Crystal record: BaPbHfZrO6 (Cm)

This crystal was built from BaPbHf2O6 (Imm2; itself a constructed crystal) by replacing 50% of the Hf by Zr in an ordered pattern.

Method
VASP relaxed the cell in HSE06, with PBE PAW potentials (O, Zr_sv, Ba_sv_GW, Hf_pv, Pb_d), a 520 eV cutoff, Gaussian smearing of 0.02 eV, 25% exact exchange screened at 0.2 1/Å, and energies, forces and stresses corrected to twice the k-points along each axis by r2SCAN's change. A copy was also relaxed with r2SCAN (VASP) and the machine-learned potential SevenNet-l3i5.

Computing times, on virtual CPUs of a shared Intel Xeon server
Method | k-points | One run
HSE06 (VASP) | 3×3×3 | not given
r2SCAN (VASP) | 6×6×6 | not given
TASK (GPAW) | 6×6×6 | 7.3 min on 8 CPUs
TASK (VASP) | 6×6×6 | not given
DSH (VASP) | 3×3×3 | not given
SevenNet-l3i5 | n/a | under 1 s on 1 CPU
One run is the wall time to compute the 10-atom cell from scratch, at fixed geometry with those k-points, plus any analysis of its bands, orbitals and charges, which differs between methods. One run of DSH (VASP) leaves out the run for its permittivity. Semilocal runs correct the energies, forces and stresses of HSE06 (VASP) for a coarse k-mesh, and a single run's time leaves them out.

Spin-orbit coupling is left out of the properties listed below, though the crystal holds Pb. The HSE06 k-mesh is coarse, which can put its gap about 0.05 eV off.

Structure
The crystal is monoclinic (Cm). Its primitive cell in POSCAR format:
BaPbHfZrO6
1.0
-2.9394 4.1479 2.9506
2.9394 -4.1703 2.982
2.9394 4.1703 -2.982
O Ba Zr Hf Pb
6 1 1 1 1
Direct
0.4681 0.4679 0.0003
0.9735 0.4707 0.5028
0.4913 0.4654 0.5086
0.9776 0.988 0.5002
0.4913 0.9827 0.0259
0.9776 0.4774 0.9896
0.9994 0.0033 0.9961
0.7462 0.5012 0.245
0.2442 0.4926 0.7516
0.5389 0.0589 0.48

Stability
At 0 K, PBEsol in the program VASP finds a vibration that is very soft or unstable.

Properties
Method | Band gap (eV) | Formation energy (eV/atom) | Volume per atom (Å³) | Harmonic-mean electron mass (m_e)
HSE06 | 4.86 | −3.070 | 14.51 | n/a
r2SCAN | 4.06 | −3.253 | 14.57 | 0.449
SevenNet-l3i5 | n/a | −2.899 | 15.07 | n/a

In HSE06 the gap is indirect. TASK in the program VASP disagrees on the harmonic-mean electron mass, giving 0.645 m_e.